Relaxed surfaces of Lu4Hf3O12 (P-1)

Miller indices refer to the conventional cell with roughly a = 6.2 Å, b = 6.3 Å, c = 12.5 Å, alpha = 99.3°, beta = 99.3°, gamma = 99.4°. A slab's termination, or an adsorbate's site, needn't be the most stable one. Unless it was free, the lattice is the bulk crystal's, which may come from another functional.

A (113) slab (30 Hf, 40 Lu and 120 O atoms), relaxed in r2SCAN+rVV10:
190
Lattice="9.5894 0 0 4.6331 19.5452 0 0 0 29.3966" pbc="T T F"
O 1.985 1.376 7.785
O 4.878 0.142 7.854
O 4.352 3.634 8.25
O 7.957 1.94 8.251
O 1.094 4.409 8.327
Lu 9.665 0.733 8.645
Lu 5.834 1.882 8.66
Hf 7.806 19.478 8.72
Hf 2.481 3.051 8.85
O 5.954 18.552 8.893
O 6.48 9.192 9.137
O 3.716 6.833 9.175
O 10.03 8.017 9.188
Lu 8.73 3.715 9.364
Lu 1.589 6.224 9.434
O 8.992 11.463 9.414
O 3.174 9.851 9.606
O 6.524 3.788 9.729
Hf 4.89 5.07 9.736
O 5.886 12.518 9.681
O 3.522 1.493 9.923
Hf 4.684 8.527 9.918
O 0.734 2.328 10.033
Lu 8.033 7.588 10.02
Lu 10.497 9.912 10.012
Hf 7.173 10.886 10.147
O 9.115 5.657 10.171
O 6.016 6.797 10.267
O 8.128 14.906 10.328
O 3.054 4.394 10.353
O 11.483 17.298 10.392
O 5.133 16.005 10.485
O 8.087 18.29 10.481
O 9.081 0.077 10.622
Lu 3.87 11.726 10.619
O 6.125 1.026 10.674
Hf 6.221 14.268 10.693
Lu 9.533 13.158 10.76
Lu 9.424 16.631 10.939
O 11.243 11.796 10.983
Lu 5.705 18.078 11.007
O 8.374 9.415 11.102
O 5.415 10.336 11.236
O 4.124 13.813 11.228
O 10.842 14.929 11.307
Hf 12.75 15.754 11.307
Hf 11.911 19.024 11.453
O 8.519 3.526 11.625
O 1.646 6.236 11.629
O 7.711 12.319 11.649
Lu 3.971 0.485 11.832
O 5.261 4.765 11.781
Lu 6.473 2.863 11.891
O 4.209 8.116 11.885
Hf 9.817 1.8 12.06
O 1.751 0.408 12.151
Hf 9.466 5.331 12.246
O 7.999 6.781 12.193
O 10.937 9.348 12.154
O 13.165 17.53 12.295
Lu 3.256 4.247 12.536
Lu 5.795 6.689 12.588
O 10.23 18.673 12.598
O 4.447 2.384 12.679
O 1.202 3.651 12.703
O 6.401 14.418 12.703
O 7.97 1.057 12.751
Hf 2.427 7.671 12.915
O 3.506 11.626 12.859
Hf 11.09 11.216 13.04
O 9.958 12.954 12.972
O 8.949 16.344 12.999
Lu 8.674 8.653 13.153
O 6.051 17.41 13.202
Lu 4.939 9.973 13.345
O 12.696 15.1 13.278
Lu 4.567 13.488 13.49
O 6.504 8.534 13.608
O 3.587 6.132 13.651
Hf 7.971 12.426 13.713
Lu 10.489 14.942 13.694
O 10.255 7.236 13.823
O 9.103 10.685 13.756
O 6.029 11.846 13.94
Hf 7.157 15.92 13.992
O 6.523 3.016 14.148
O 3.741 0.36 14.173
O 0.536 1.594 14.191
O 8.949 4.905 14.264
O 3.13 9.015 14.302
Lu 13.471 16.877 14.388
Lu 6.329 19.258 14.387
Hf 9.722 18.261 14.608
O 3.23 3.538 14.72
O 6.142 6.129 14.729
O 8.295 14.266 14.668
O 11.207 16.857 14.677
Hf 4.715 2.134 14.789
Lu 8.108 1.137 15.01
Lu 0.966 3.517 15.009
O 11.307 11.379 15.095
O 5.488 15.489 15.132
O 6.063 0.489 15.223
O 7.914 17.378 15.248
O 13.901 18.801 15.206
Hf 7.28 4.474 15.405
O 8.408 8.548 15.456
O 5.334 9.709 15.641
O 4.182 13.158 15.573
Lu 3.948 5.453 15.703
Hf 6.466 7.969 15.684
O 10.85 14.263 15.746
O 7.933 11.861 15.789
Lu 9.87 6.906 15.907
O 1.741 5.294 16.118
Lu 9.498 10.421 16.052
O 8.386 2.985 16.195
Lu 5.763 11.742 16.243
O 5.488 4.051 16.398
O 4.479 7.441 16.425
Hf 3.347 9.179 16.357
O 10.931 8.768 16.537
Hf 12.01 12.724 16.481
O 6.467 19.338 16.646
O 8.036 5.977 16.694
O 13.235 16.744 16.693
O 9.99 18.01 16.718
O 4.207 1.721 16.798
Lu 8.642 13.706 16.808
Lu 11.181 16.147 16.86
O 1.272 2.864 17.102
O 8.053 0.442 17.246
O 3.5 11.046 17.242
O 6.438 13.614 17.204
Hf 4.971 15.063 17.151
Hf 4.62 18.595 17.336
O 10.228 12.278 17.512
Lu 7.964 17.532 17.505
Lu 5.833 0.365 17.565
O 9.176 15.63 17.616
O 6.726 8.076 17.747
O 12.791 14.159 17.767
O 5.918 16.868 17.771
Hf 2.526 1.37 17.943
Hf 1.687 4.64 18.09
O 3.595 5.465 18.089
O 10.313 6.581 18.168
O 9.022 10.058 18.16
O 6.063 10.979 18.295
Lu 8.732 2.317 18.39
O 3.194 8.599 18.413
Lu 5.013 3.764 18.457
Lu 4.904 7.237 18.637
Hf 8.216 6.126 18.704
O 8.312 19.368 18.723
O 0.723 0.772 18.774
Lu 10.567 8.669 18.777
O 6.35 2.105 18.916
O 9.304 4.389 18.912
O 2.954 3.097 19.005
O 11.383 16 19.044
O 6.309 5.488 19.068
O 8.421 13.598 19.13
O 5.322 14.737 19.226
Hf 7.264 9.508 19.25
Lu 3.94 10.482 19.385
Lu 6.404 12.806 19.376
O 13.703 18.067 19.364
Hf 9.753 11.867 19.478
O 10.915 18.902 19.474
O 8.551 7.877 19.716
Hf 9.547 15.325 19.66
O 7.913 16.606 19.668
O 11.263 10.544 19.791
O 5.445 8.931 19.983
Lu 12.848 14.17 19.963
Lu 5.707 16.68 20.032
O 4.407 12.378 20.208
O 10.721 13.562 20.221
O 7.957 11.203 20.26
O 8.483 1.843 20.504
Hf 11.956 17.343 20.546
Hf 6.631 0.916 20.677
Lu 8.603 18.513 20.737
Lu 0.139 0.117 20.752
O 13.343 15.986 21.069
O 10.085 16.76 21.147
O 6.48 18.455 21.145
O 4.926 0.707 21.542
O 12.452 19.019 21.612

A (102) slab (18 Hf, 24 Lu and 72 O atoms), relaxed in r2SCAN+rVV10:
114
Lattice="6.3198 0 0 0.0121 19.0707 0 0 0 27.9848" pbc="T T F"
O 1.858 17.854 7.681
O 1.628 8.28 7.767
Lu 1.666 0.635 8.536
Lu 1.576 10.305 8.521
O 5.9 1.255 8.621
O 5.852 11.013 8.68
O 5.161 7.779 9.113
Lu 1.032 16.662 9.081
O 1.858 2.705 9.229
Hf 0.831 7.313 9.206
O 1.731 12.358 9.197
O 5.164 17.101 9.171
Lu 6.181 3.196 9.781
O 0.087 5.465 9.826
Hf 6.247 12.823 9.943
Hf 5.106 9.651 10.038
O 3.173 10.177 9.977
Hf 5.22 19.046 10.025
O 3.264 0.66 10.104
O 4.252 13.738 10.112
O 0.133 14.921 10.075
O 4.124 4.014 10.179
O 0.812 9.093 10.232
O 0.897 18.478 10.226
Lu 4.332 6.141 10.364
Hf 4.491 15.746 10.543
O 2.264 6.805 10.671
O 2.481 16.149 10.775
Hf 2.94 2.581 10.933
Lu 3.064 12.175 10.999
O 5.419 11.388 11.19
O 5.552 1.651 11.259
O 1.156 3.541 11.609
O 1.124 13.083 11.628
O 4.553 17.813 11.616
O 4.566 8.526 11.709
Lu 2.382 8.824 11.811
Lu 2.414 18.271 11.813
Lu 0.879 5.616 12.098
O 5.037 5.952 12.349
Lu 1.004 15.121 12.251
O 1.938 1.225 12.437
O 2.097 10.79 12.549
O 5.104 15.386 12.456
O 3.839 3.062 12.854
O 0.824 7.7 12.947
Hf 0.205 2.182 13.015
Lu 0.193 11.77 13.103
O 3.977 12.536 13.112
O 0.977 17.15 13.065
Hf 5.257 8.132 13.669
Lu 5.275 17.632 13.686
O 2.271 5.461 13.755
Hf 4.214 4.787 13.866
O 5.407 0.785 13.982
O 6.155 4.004 14.021
O 3.214 8.878 13.963
O 5.356 10.229 14.022
O 2.415 15.104 13.964
O 3.163 18.322 14.003
Hf 4.357 14.32 14.119
O 6.3 13.646 14.23
Lu 3.295 1.475 14.299
Hf 3.313 10.975 14.316
O 1.274 1.958 14.92
O 4.593 6.572 14.873
Lu 2.057 7.338 14.881
O 1.426 11.408 15.038
Hf 2.045 16.925 14.97
O 4.731 16.046 15.131
O 0.153 8.317 15.436
O 3.466 3.722 15.529
O 0.312 17.883 15.548
O 3.533 13.156 15.636
Lu 1.246 3.986 15.734
Lu 1.371 13.492 15.887
Lu 6.157 0.837 16.172
Lu 6.188 10.283 16.174
O 4.004 10.581 16.276
O 4.017 1.294 16.368
O 1.126 6.025 16.357
O 1.094 15.567 16.376
O 3.018 17.456 16.725
O 3.151 7.72 16.795
Lu 5.506 6.933 16.986
Hf 5.63 16.526 17.051
O 6.089 2.959 17.21
O 6.306 12.303 17.314
Hf 4.079 3.362 17.442
Lu 4.238 12.966 17.621
O 1.353 0.629 17.759
O 1.439 10.015 17.753
O 4.447 15.093 17.805
O 2.117 4.186 17.91
O 4.318 5.37 17.873
Hf 3.464 9.457 17.946
O 5.306 18.448 17.881
Hf 3.35 0.062 17.96
Hf 2.324 6.285 18.042
O 5.397 8.931 18.008
O 2.164 13.643 18.159
Lu 2.389 15.911 18.204
O 3.406 2.006 18.814
O 0.519 6.75 18.787
Hf 1.419 11.794 18.779
O 0.392 16.402 18.756
Lu 1.218 2.446 18.904
O 3.409 11.329 18.872
O 2.718 8.094 19.305
O 2.67 17.853 19.363
Lu 0.584 18.473 19.449
Lu 0.674 8.803 19.464
O 0.622 10.828 20.218
O 0.392 1.254 20.304

A (-211) slab (24 Hf, 32 Lu and 96 O atoms), relaxed in r2SCAN+rVV10:
152
Lattice="13.1203 0 0 -4.6675 12.2957 0 0 0 27.516" pbc="T T F"
O -0.516 12.21 7.65
O 2.085 2.61 7.722
O 3.038 10.67 7.99
O 0.529 5.928 8.206
Hf 1.348 11.482 8.317
O -3.999 11.878 8.328
O 6.336 1.206 8.496
Lu 4.143 1.878 8.508
O 11.853 2.529 8.536
O 0.023 9.767 8.635
Lu 2.195 4.539 8.658
Hf 0.615 1.648 8.823
Hf 0.209 7.802 8.918
Lu -1.935 11.266 8.918
O 4.274 3.986 9.022
O 9.894 5.319 9.045
Lu -1.148 4.615 9.128
O 6.071 11.471 9.116
O 7.66 8.818 9.177
Lu 9.453 7.627 9.646
O 8.671 2.513 9.658
O 4.184 8.25 9.71
Hf 7.9 10.795 9.661
O 2.448 1.008 9.768
Lu 10.513 1.221 9.78
O -1.405 7.219 9.79
O -3.113 9.755 9.799
Lu 4.164 10.469 9.842
O 0.778 3.508 9.852
Hf 8.449 4.465 10.16
O 1.748 11.57 10.268
O 12.652 0.658 10.355
Hf 7.055 1.388 10.416
Lu 6.17 7.826 10.401
O 7.889 6.399 10.534
O 4.926 1.785 10.644
O 2.665 5.327 10.642
O 1.08 7.955 10.588
O 8.802 0.199 10.882
O 6.647 3.672 10.969
Hf 4.516 4.168 11.023
O -1.041 11.26 11.065
O -1.146 4.851 11.246
O 5.815 9.782 11.182
Lu 3.093 7.357 11.271
O 5.067 6.165 11.367
Lu 0.812 10.034 11.469
Hf 3.337 0.994 11.643
O 10.028 7.849 11.724
O 8.277 10.584 11.77
O 10.741 1.94 11.884
O 2.985 3.008 11.889
Lu 1.171 4.271 11.887
Hf -1.112 6.916 11.937
O 9.18 4.482 11.962
O 2.896 9.473 12.001
Lu -2.692 10.057 11.956
Lu 12.657 0.724 12.48
O 7.027 1.341 12.55
O 1.692 0.153 12.643
O -0.747 8.825 12.578
O 6.85 7.741 12.72
Hf 10.99 3.739 12.826
O 0.626 6.261 12.776
Lu 8.754 6.545 12.836
O -0.182 2.928 12.88
Lu 9.209 0.734 12.983
Hf 6.644 9.844 12.973
Lu 7.101 3.419 13.214
O 5.033 4.352 13.176
O -2.179 5.917 13.364
O 3.442 6.862 13.442
O 6.366 11.84 13.395
Hf 5.434 6.37 13.508
O 1.081 10.721 13.499
O 3.971 1.046 13.604
O 9.104 2.78 13.912
O 7.326 5.402 14.017
Hf 2.974 9.753 14.008
O 2.042 4.283 14.121
O 4.966 9.26 14.074
O -2.534 10.206 14.152
Lu 5.974 0.408 14.302
O 3.374 11.771 14.34
Lu 3.866 3.093 14.533
Hf 1.763 6.279 14.543
O 0.137 0.899 14.636
Hf 2.085 0.088 14.69
Lu -0.347 9.578 14.68
O 7.781 9.862 14.74
O 1.557 8.382 14.796
O 11.383 3.674 14.873
O 9.154 7.298 14.938
O 6.048 2.486 14.966
Lu 0.417 3.102 15.036
O 5.511 6.65 15.515
O 10.09 0.819 15.627
O 2.333 1.887 15.632
Lu -2.021 6.065 15.56
Hf 9.52 9.207 15.579
O -0.772 11.641 15.554
Lu 7.236 11.851 15.629
O 0.131 5.538 15.746
O -1.621 8.274 15.792
Hf 9.738 2.833 15.873
Lu 7.595 6.088 16.048
O 3.34 9.958 16.149
Lu 5.314 8.766 16.245
O 2.592 6.34 16.334
O -3.568 11.272 16.27
O 6.428 0.155 16.547
O 9.448 4.863 16.451
Hf 3.891 11.955 16.493
O 4.273 3.628 16.634
O 8.149 2.042 16.872
O 7.327 8.167 16.928
O 5.742 10.796 16.874
O 0.518 9.723 16.982
Hf 6.02 2.439 17.101
Lu 2.237 8.297 17.115
O 0.422 3.169 17.161
O 6.659 4.553 17.248
Hf -0.042 11.658 17.356
O 12.296 0.319 17.664
Lu 2.562 2.606 17.736
O 10.627 2.819 17.748
Lu 4.243 5.654 17.674
O -1.6 6.368 17.717
O -3.309 8.904 17.726
O 4.223 7.872 17.806
O 4.403 1.314 17.858
Hf 0.507 5.328 17.855
Lu -1.046 8.496 17.87
O 0.747 7.305 18.339
O 2.336 4.652 18.4
Lu -3.565 11.508 18.388
O -1.487 10.804 18.471
O 4.133 12.137 18.494
Lu 10.342 4.857 18.598
Hf 8.198 8.321 18.598
Hf -0.661 2.179 18.693
O 8.384 6.355 18.881
Lu 6.212 11.584 18.858
O 1.221 1.298 18.98
Lu 8.932 1.948 19.008
O 6.739 2.62 19.02
O -0.715 4.245 19.189
Hf 7.059 4.641 19.199
O 7.878 10.195 19.31
O 5.369 5.453 19.526
O 10.99 1.217 19.794
O 8.923 3.913 19.866

A (10-1) slab (12 Hf, 16 Lu and 48 O atoms), relaxed in r2SCAN+rVV10:
76
Lattice="6.3198 0 0 -3.0582 12.7084 0 0 0 28.5695" pbc="T T F"
O 0.607 8.4 7.655
Lu 1.435 10.183 8.481
O -0.463 5.334 8.708
O 3.545 9.887 8.706
Hf 0.487 7.117 9.064
O 2.322 12.205 9.124
O 2.264 6.362 9.559
O -0.175 11.002 9.738
Hf -2.194 11.631 9.84
Hf -0.761 3.842 9.922
O 2 0.702 9.974
Lu 3.438 8.205 10.076
O 1.408 8.853 10.166
O 1.013 3.624 10.581
O -0.849 7.57 10.567
Lu 4.006 0.08 10.666
O 4.982 2.138 11.056
O 4.553 4.782 11.264
Lu 2.393 5.128 11.327
O -2.3 10.001 11.259
Lu -0.109 9.638 11.47
Lu 1.243 1.729 11.729
O -2.827 12.508 11.665
O 3.168 7.087 12.119
O 1.228 11.154 12.281
Lu -1.071 6.471 12.528
O 3.118 0.926 12.577
O 0.931 5.755 12.779
O 2.505 3.468 12.894
Hf 3.179 10.939 12.919
Hf 4.323 2.582 13.069
O 0.237 8.254 13.073
O 0.065 2.085 13.626
O -1.149 10.637 13.585
Hf 2 7.364 13.747
O 4.995 4.421 13.951
O 2.878 9.222 14.013
Lu 0.307 12.225 14.21
Lu 0.907 4.159 14.36
O -1.663 7.161 14.556
O 2.54 11.962 14.618
Hf -0.785 9.02 14.822
O 4.208 1.59 14.944
O 2.363 5.747 14.984
Hf -0.05 1.093 15.501
O 0.978 8.129 15.497
O 1.768 0.207 15.676
Hf 4.355 5.445 15.651
O 0.284 10.628 15.791
O 1.155 2.749 15.993
Lu 2.286 9.912 16.042
O -0.013 5.23 16.288
O -1.954 9.297 16.45
Lu 3.03 1.946 16.84
O 4.042 3.875 16.904
Lu 1.323 6.745 17.099
Lu -1.178 11.255 17.242
O 3.515 6.382 17.311
O 2.981 11.601 17.306
O 5.611 1.537 17.513
Lu 0.267 3.595 17.904
O 3.26 0.051 17.989
O 2.064 8.814 18.002
O -0.193 7.53 18.403
Lu 4.097 8.178 18.494
O 2.273 2.973 18.595
Hf 1.975 12.541 18.648
Hf 3.409 4.753 18.729
O 1.39 5.381 18.831
O -1.049 10.021 19.011
O 5.213 4.178 19.446
Hf 0.728 9.266 19.506
O 3.99 6.497 19.864
O 1.678 11.05 19.862
Lu -0.22 6.2 20.088
O 0.608 7.983 20.914

A (20-1) slab (24 Hf, 32 Lu and 96 O atoms), relaxed in r2SCAN+rVV10:
152
Lattice="6.3198 0 0 1.2268 24.3032 0 0 0 29.5468" pbc="T T F"
O 3.638 11.545 7.709
O 0.859 10.044 8.096
Hf 5.307 10.893 8.413
O 4.866 20.292 8.389
O 3.825 17.076 8.639
O 6.449 12.493 8.864
O 4.983 8.856 9.04
Lu 2.103 11.506 9.153
O 4.292 5.514 9.396
Lu 0.727 8.418 9.432
Hf 4.766 18.69 9.431
Hf 3.574 15.318 9.47
Lu 5.697 21.803 9.622
O 1.86 4.036 9.734
O 6.55 17.857 9.745
O 1.505 21.462 9.744
Lu 6.142 4.723 9.859
O 5.341 15.019 10.097
O 3.056 13.427 10.186
O 4.69 11.066 10.347
O 1.138 6.489 10.351
O 2.274 9.538 10.387
O 5.921 2.711 10.65
Lu 1.401 19.482 10.682
O 6.591 23.58 10.75
Hf 2.96 5.421 10.777
Lu 5.661 12.937 10.832
Hf 4.198 9.116 10.896
O 5.697 20.133 10.937
O 2.559 15.921 11.001
O 3.447 18.779 11.008
O 4.087 22.322 11.049
Lu 1.691 2.38 11.051
Lu 6.724 16.243 11.176
Hf 2.066 22.808 11.247
O 1.213 11.896 11.324
O 6.236 8.693 11.504
O 3.86 7.238 11.636
O 1.999 0.374 11.708
O 3.307 3.611 11.901
O 5.71 5.073 11.938
Hf 2.388 13.359 12.193
O 6.865 14.269 12.311
O 1.967 20.937 12.252
O 1.159 17.952 12.412
Lu 4.169 20.552 12.391
Lu 5.241 23.79 12.408
Hf 5.227 3.155 12.519
Hf 6.598 6.849 12.459
Lu 1.399 10.122 12.526
O 4.42 12.787 12.689
O 5.252 16.494 12.737
Lu 3.243 17.227 12.652
O 1.983 5.807 12.828
O 3.602 9.821 12.772
O 0.934 2.806 13.048
O 1.535 23.26 13.233
O 4.987 1.268 13.363
O 5.522 21.853 13.52
O 2.993 14.952 13.556
O 4.531 18.841 13.613
O 1.337 8.22 13.73
Lu 3.349 7.467 13.758
O 2.255 11.942 13.77
Lu 5.218 14.556 13.896
Lu 1.133 0.81 13.954
O 5.449 6.789 14.141
O 6.19 10.492 14.138
Hf 6.297 17.82 14.055
Hf 1.144 21.468 14.117
Lu 2.348 4.112 14.169
Hf 4.293 11.228 14.195
O 4.488 3.651 14.379
O 4.265 24.171 14.401
O 3.138 21.019 14.643
O 2.615 17.436 14.782
O 7.17 19.554 14.765
O 6.647 15.971 14.904
O 5.519 12.819 15.146
O 4.07 9.036 15.167
Hf 4.265 1.459 15.351
O 2.368 2.195 15.409
O 3.109 5.898 15.405
Lu 6.21 8.574 15.377
Hf 2.321 15.521 15.43
Hf 3.488 19.17 15.492
Lu 1.105 11.877 15.593
Lu 4.566 22.434 15.651
O 6.303 0.745 15.777
O 0.901 4.467 15.817
Lu 5.209 5.219 15.789
O 5.254 18.149 15.934
O 4.263 15.137 16.027
O 6.792 22.038 15.991
O 3.571 11.419 16.183
O 1.93 13.73 16.314
O 1.304 9.881 16.499
O 6.575 6.879 16.718
O 4.956 2.865 16.775
O 4.533 20.496 16.81
Lu 6.542 19.763 16.895
O 5.365 24.203 16.858
Lu 0.839 2.564 17.021
Hf 3.331 9.531 17.027
Hf 1.96 5.838 17.087
Lu 4.544 13.2 17.138
O 2.306 19.038 17.135
Lu 5.615 16.438 17.156
O 2.92 22.721 17.236
O 1.498 16.053 17.295
Hf 7.396 23.631 17.354
O 2.848 7.614 17.609
O 5.251 9.076 17.646
O 6.559 12.313 17.839
O 4.698 5.449 17.911
O 2.322 3.994 18.043
O 1.025 0.79 18.223
Hf 1.399 14.182 18.3
Lu 3.061 20.747 18.371
Lu 0.547 10.306 18.496
O 5.698 14.668 18.497
O 6.338 18.211 18.538
O 7.226 21.069 18.546
O 4.088 16.857 18.61
Hf 4.36 3.571 18.651
Lu 4.124 24.053 18.715
Hf 5.598 7.266 18.77
O 3.194 13.41 18.797
O 2.637 9.975 18.897
Lu 2.064 17.508 18.865
O 3.868 1.62 19.2
O 6.284 3.149 19.159
O 1.101 6.197 19.196
O 4.443 21.971 19.45
O 6.729 23.563 19.361
Lu 2.416 7.964 19.688
O 6.698 8.651 19.813
O 1.96 15.528 19.803
O 3.234 19.133 19.802
Lu 4.088 15.187 19.924
Lu 1.511 4.268 20.115
Hf 5.018 18.3 20.116
Hf 6.211 21.672 20.076
O 4.266 7.173 20.151
Lu 0.136 1.181 20.394
O 3.575 3.831 20.507
O 2.109 0.194 20.683
O 5.959 19.914 20.908
Hf 3.251 1.794 21.133
O 4.919 16.698 21.157
O 1.379 2.642 21.451
O 4.92 1.142 21.837
